Relaxed crystal structures

SrHgTe2 (Pnnm), relaxed in r2SCAN:
{"group": "Pnnm", "cell": {"a": 7.497, "b": 8.399, "c": 4.927}, "sites": [["Sr", "2a", 0, 0, 0], ["Hg", "2c", 0, 0.5, 0], ["Te", "4g", 0.2816, 0.308, 0]]}

CaHgSe2 (Pnnm), relaxed in r2SCAN:
{"group": "Pnnm", "cell": {"a": 6.825, "b": 7.5, "c": 4.371}, "sites": [["Ca", "2a", 0, 0, 0], ["Hg", "2c", 0, 0.5, 0], ["Se", "4g", 0.2907, 0.3024, 0]]}

BaHgS2 (Pmc21), relaxed in r2SCAN:
{"group": "Pmc2_1", "cell": {"a": 4.275, "b": 14.659, "c": 7.398}, "sites": [["Ba", "2b", 0.5, 0.099, 0.729], ["Ba", "2b", 0.5, 0.3958, 0.5579], ["Hg", "2a", 0, 0.138, 0.2318], ["Hg", "2a", 0, 0.3507, 0.0357], ["S", "2b", 0.5, 0.2146, 0.3298], ["S", "2a", 0, 0.0151, 0.0009], ["S", "2a", 0, 0.2677, 0.7654], ["S", "2a", 0, 0.464, 0.2602]]}

BaHgSe2 (Pnma), relaxed in r2SCAN:
{"group": "Pnma", "cell": {"a": 7.373, "b": 4.469, "c": 15.615}, "sites": [["Ba", "4c", 0.945, 0.25, 0.1463], ["Hg", "4c", 0.4577, 0.75, 0.0993], ["Se", "4c", 0.7486, 0.75, 0.0156], ["Se", "4c", 0.2382, 0.75, 0.2204]]}

SrHgS2 (Pnma), relaxed in r2SCAN:
{"group": "Pnma", "cell": {"a": 6.968, "b": 4.088, "c": 14.714}, "sites": [["Sr", "4c", 0.9574, 0.25, 0.1472], ["Hg", "4c", 0.4732, 0.75, 0.1022], ["S", "4c", 0.7684, 0.75, 0.0217], ["S", "4c", 0.2428, 0.75, 0.2194]]}

BaHgSe2 (Cmc21), relaxed in r2SCAN:
{"group": "Cmc2_1", "cell": {"a": 4.482, "b": 15.747, "c": 7.408}, "sites": [["Ba", "4a", 0, 0.8945, 0.3204], ["Hg", "4a", 0, 0.3556, 0.8416], ["Se", "4a", 0, 0.2661, 0.1175], ["Se", "4a", 0, 0.4705, 0.6131]]}
